Relaxed structures from a DFT study of CH3CHC adsorbed on Al/Sc-terminated Al3Sc(111)

They can include metastable forms and reference structures, such as a clean host or a free molecule. Learned potentials proposed many of the starting structures, and made any amorphous part.

A slab (Al48C3H4Sc16), relaxed in rev-vdW-DF2 with the first 32 atoms held:
71
Lattice="11.5808 0 0 -5.7904 10.0292 0 0 0 25" pbc="T T F"
Sc 0 0 6
Al 2.895 0 6
Sc 5.79 0 6
Al 8.686 0 6
Al -1.448 2.507 6
Al 1.448 2.507 6
Al 4.343 2.507 6
Al 7.238 2.507 6
Sc -2.895 5.015 6
Al 0 5.015 6
Sc 2.895 5.015 6
Al 5.79 5.015 6
Al -4.343 7.522 6
Al -1.448 7.522 6
Al 1.448 7.522 6
Al 4.343 7.522 6
Al 1.448 0.836 8.364
Al 4.343 0.836 8.364
Al 7.238 0.836 8.364
Al 10.133 0.836 8.364
Sc 0 3.343 8.364
Al 2.895 3.343 8.364
Sc 5.79 3.343 8.364
Al 8.686 3.343 8.364
Al -1.448 5.85 8.364
Al 1.448 5.85 8.364
Al 4.343 5.85 8.364
Al 7.238 5.85 8.364
Sc -2.895 8.358 8.364
Al 0 8.358 8.364
Sc 2.895 8.358 8.364
Al 5.79 8.358 8.364
Al -0.014 1.694 10.736
Sc 2.896 1.672 10.734
Al 5.8 1.688 10.735
Sc -0.004 6.701 10.703
Sc 5.789 6.704 10.704
Sc 8.682 1.678 10.757
Al -1.43 4.177 10.759
Al 1.414 4.155 10.809
Al 4.367 4.156 10.809
Al 7.209 4.176 10.765
Al -2.897 6.738 10.76
Al 2.89 6.701 10.782
Al -4.325 9.189 10.752
Al -1.471 9.185 10.755
Al 1.476 9.173 10.761
Al 4.303 9.172 10.769
Sc 5.798 0 13.04
Sc 11.569 0.001 13.037
Sc -2.899 5.032 13.044
Sc 2.889 4.985 13.136
Al -1.417 2.538 13.247
Al 7.212 2.53 13.245
Al -0.055 5.061 13.179
Al 5.829 5.055 13.168
Al -2.902 10.002 13.178
Al 1.357 2.493 13.272
Al 4.441 2.502 13.288
Al -1.468 7.549 13.251
Al 1.464 7.546 13.257
Al 4.329 7.539 13.265
Al -4.325 7.557 13.253
Al 2.888 9.996 13.26
C 2.898 3.184 14.454
C 2.843 3.619 15.737
H 4.967 3.675 16.131
H 1.861 3.793 16.206
C 4.011 3.838 16.647
H 3.997 4.86 17.062
H 3.949 3.151 17.509

A slab (Al48C3H4Sc16), relaxed in rev-vdW-DF2 with the first 32 atoms held:
71
Lattice="11.5808 0 0 -5.7904 10.0292 0 0 0 25" pbc="T T F"
Sc 0 0 6
Al 2.895 0 6
Sc 5.79 0 6
Al 8.686 0 6
Al -1.448 2.507 6
Al 1.448 2.507 6
Al 4.343 2.507 6
Al 7.238 2.507 6
Sc -2.895 5.015 6
Al 0 5.015 6
Sc 2.895 5.015 6
Al 5.79 5.015 6
Al -4.343 7.522 6
Al -1.448 7.522 6
Al 1.448 7.522 6
Al 4.343 7.522 6
Al 1.448 0.836 8.364
Al 4.343 0.836 8.364
Al 7.238 0.836 8.364
Al 10.133 0.836 8.364
Sc 0 3.343 8.364
Al 2.895 3.343 8.364
Sc 5.79 3.343 8.364
Al 8.686 3.343 8.364
Al -1.448 5.85 8.364
Al 1.448 5.85 8.364
Al 4.343 5.85 8.364
Al 7.238 5.85 8.364
Sc -2.895 8.358 8.364
Al 0 8.358 8.364
Sc 2.895 8.358 8.364
Al 5.79 8.358 8.364
Al 5.797 1.69 10.746
Sc 8.69 1.677 10.725
Sc -0.008 6.701 10.749
Sc 5.78 6.685 10.713
Al 1.463 9.197 10.743
Al 0.004 1.701 10.773
Sc 2.898 1.659 10.753
Al 7.192 4.15 10.772
Al -1.426 4.175 10.769
Al 1.413 4.162 10.778
Al 4.36 4.17 10.752
Al -2.914 6.713 10.756
Al 2.894 6.713 10.757
Al -4.336 9.171 10.756
Al -1.497 9.17 10.765
Al 4.294 9.175 10.774
Sc 8.669 4.997 13.047
Al 4.399 2.592 13.129
Sc 2.9 5.019 13.055
Al 1.552 7.537 13.137
Sc -0.044 10.004 13.08
Sc 5.768 10.026 13.052
Al -4.343 7.527 13.191
Al 2.796 0.05 13.268
Al -1.448 2.516 13.275
Al 1.414 2.514 13.278
Al 7.222 2.513 13.273
Al -0.024 4.978 13.269
Al 5.79 5.001 13.253
Al -1.457 7.414 13.268
Al 4.338 7.526 13.263
Al 2.886 10.011 13.27
C -1.6 9.111 14.415
C -1.156 9.328 15.679
H 3.638 1.185 16.036
H -0.509 8.578 16.162
C 4.276 0.456 16.558
H 5.181 0.972 16.921
H 3.74 0.096 17.454

A slab (Al48C3H4Sc16), relaxed in rev-vdW-DF2 with the first 32 atoms held:
71
Lattice="11.5808 0 0 -5.7904 10.0292 0 0 0 25" pbc="T T F"
Sc 0 0 6
Al 2.895 0 6
Sc 5.79 0 6
Al 8.686 0 6
Al -1.448 2.507 6
Al 1.448 2.507 6
Al 4.343 2.507 6
Al 7.238 2.507 6
Sc -2.895 5.015 6
Al 0 5.015 6
Sc 2.895 5.015 6
Al 5.79 5.015 6
Al -4.343 7.522 6
Al -1.448 7.522 6
Al 1.448 7.522 6
Al 4.343 7.522 6
Al 1.448 0.836 8.364
Al 4.343 0.836 8.364
Al 7.238 0.836 8.364
Al 10.133 0.836 8.364
Sc 0 3.343 8.364
Al 2.895 3.343 8.364
Sc 5.79 3.343 8.364
Al 8.686 3.343 8.364
Al -1.448 5.85 8.364
Al 1.448 5.85 8.364
Al 4.343 5.85 8.364
Al 7.238 5.85 8.364
Sc -2.895 8.358 8.364
Al 0 8.358 8.364
Sc 2.895 8.358 8.364
Al 5.79 8.358 8.364
Sc 8.674 1.672 10.713
Al 4.355 4.184 10.741
Al 2.902 6.707 10.749
Sc 5.794 6.693 10.726
Al -0.02 1.7 10.758
Sc 2.884 1.687 10.751
Al 5.788 1.698 10.755
Al -1.441 4.157 10.754
Al 1.397 4.157 10.765
Al 7.186 4.16 10.775
Al -2.891 6.716 10.772
Sc 0.004 6.677 10.75
Al -4.322 9.19 10.77
Al -1.483 9.178 10.777
Al 1.465 9.185 10.754
Al 4.299 9.167 10.772
Sc 8.663 5.011 13.05
Sc 5.774 10.012 13.05
Sc 5.794 0.004 13.055
Al 4.447 2.524 13.124
Sc 2.848 4.993 13.081
Al 1.503 7.607 13.142
Al -1.449 2.514 13.192
Al 1.444 2.394 13.277
Al 7.232 2.512 13.263
Al 5.781 4.997 13.268
Al -0.097 5.057 13.257
Al -4.342 7.53 13.274
Al -1.478 7.524 13.279
Al 4.325 7.527 13.277
Al -2.917 9.988 13.268
Al 2.895 10.018 13.254
C 1.298 4.093 14.415
C 1.702 4.358 15.682
H 2.846 2.555 16.022
H 1.374 5.29 16.172
C 2.518 3.458 16.557
H 3.406 3.984 16.947
H 1.925 3.152 17.438

A slab (Al48C3H4Sc16), relaxed in rev-vdW-DF2 with the first 32 atoms held:
71
Lattice="11.5808 0 0 -5.7904 10.0292 0 0 0 25" pbc="T T F"
Sc 0 0 6
Al 2.895 0 6
Sc 5.79 0 6
Al 8.686 0 6
Al -1.448 2.507 6
Al 1.448 2.507 6
Al 4.343 2.507 6
Al 7.238 2.507 6
Sc -2.895 5.015 6
Al 0 5.015 6
Sc 2.895 5.015 6
Al 5.79 5.015 6
Al -4.343 7.522 6
Al -1.448 7.522 6
Al 1.448 7.522 6
Al 4.343 7.522 6
Al 1.448 0.836 8.364
Al 4.343 0.836 8.364
Al 7.238 0.836 8.364
Al 10.133 0.836 8.364
Sc 0 3.343 8.364
Al 2.895 3.343 8.364
Sc 5.79 3.343 8.364
Al 8.686 3.343 8.364
Al -1.448 5.85 8.364
Al 1.448 5.85 8.364
Al 4.343 5.85 8.364
Al 7.238 5.85 8.364
Sc -2.895 8.358 8.364
Al 0 8.358 8.364
Sc 2.895 8.358 8.364
Al 5.79 8.358 8.364
Sc 2.893 1.689 10.704
Sc 8.682 1.686 10.703
Al -2.886 6.703 10.735
Al 2.881 6.709 10.736
Sc 5.791 6.686 10.734
Al -0.006 1.686 10.783
Al 5.788 1.723 10.76
Al -1.42 4.159 10.761
Al 1.408 4.157 10.769
Al 4.36 4.174 10.752
Al 7.214 4.17 10.755
Sc -0.004 6.693 10.757
Al -4.319 9.17 10.809
Al -1.476 9.191 10.765
Al 1.465 9.191 10.76
Al 4.309 9.17 10.809
Sc 5.787 0.017 13.044
Sc -2.888 5.015 13.04
Sc 2.883 5.015 13.037
Sc 5.784 9.999 13.137
Al 2.933 0.04 13.169
Al 8.63 0.046 13.179
Al 5.783 4.988 13.178
Al -1.474 7.545 13.245
Al 1.478 7.552 13.247
Al -1.431 2.532 13.257
Al 1.433 2.524 13.266
Al 4.36 2.542 13.253
Al 7.217 2.535 13.251
Al -0.007 4.982 13.26
Al -4.245 7.516 13.287
Al 4.251 7.508 13.27
C 5.792 8.197 14.454
C 5.738 8.62 15.74
H -3.718 8.673 16.135
H 4.756 8.791 16.212
C -4.676 8.828 16.653
H -4.691 9.844 17.082
H 6.844 8.129 17.506

A slab (Al48C3H4Sc16), relaxed in rev-vdW-DF2 with the first 32 atoms held:
71
Lattice="11.5808 0 0 -5.7904 10.0292 0 0 0 25" pbc="T T F"
Sc 0 0 6
Al 2.895 0 6
Sc 5.79 0 6
Al 8.686 0 6
Al -1.448 2.507 6
Al 1.448 2.507 6
Al 4.343 2.507 6
Al 7.238 2.507 6
Sc -2.895 5.015 6
Al 0 5.015 6
Sc 2.895 5.015 6
Al 5.79 5.015 6
Al -4.343 7.522 6
Al -1.448 7.522 6
Al 1.448 7.522 6
Al 4.343 7.522 6
Al 1.448 0.836 8.364
Al 4.343 0.836 8.364
Al 7.238 0.836 8.364
Al 10.133 0.836 8.364
Sc 0 3.343 8.364
Al 2.895 3.343 8.364
Sc 5.79 3.343 8.364
Al 8.686 3.343 8.364
Al -1.448 5.85 8.364
Al 1.448 5.85 8.364
Al 4.343 5.85 8.364
Al 7.238 5.85 8.364
Sc -2.895 8.358 8.364
Al 0 8.358 8.364
Sc 2.895 8.358 8.364
Al 5.79 8.358 8.364
Al -0.014 1.694 10.736
Sc 2.896 1.671 10.734
Al 5.799 1.688 10.735
Sc -0.004 6.701 10.703
Sc 5.789 6.704 10.704
Sc 8.682 1.678 10.757
Al -1.43 4.176 10.76
Al 1.414 4.155 10.809
Al 4.367 4.155 10.81
Al 7.209 4.176 10.765
Al -2.897 6.737 10.76
Al 2.89 6.699 10.784
Al -4.325 9.188 10.752
Al -1.472 9.185 10.755
Al 1.476 9.173 10.761
Al 4.303 9.171 10.769
Sc 5.797 0 13.04
Sc 11.569 0 13.037
Sc -2.899 5.032 13.044
Sc 2.889 4.983 13.138
Al -1.418 2.537 13.247
Al 7.212 2.53 13.245
Al -0.056 5.06 13.179
Al 5.829 5.054 13.17
Al -2.902 10.002 13.178
Al 1.355 2.494 13.268
Al 4.442 2.502 13.286
Al -1.469 7.549 13.251
Al 1.464 7.546 13.257
Al 4.329 7.538 13.266
Al -4.326 7.556 13.253
Al 2.888 9.996 13.26
C 2.896 3.181 14.453
C 2.841 3.586 15.744
H 4.965 3.647 16.139
H 1.858 3.751 16.217
C 4.007 3.78 16.661
H 3.983 4.783 17.119
H 3.953 3.056 17.493
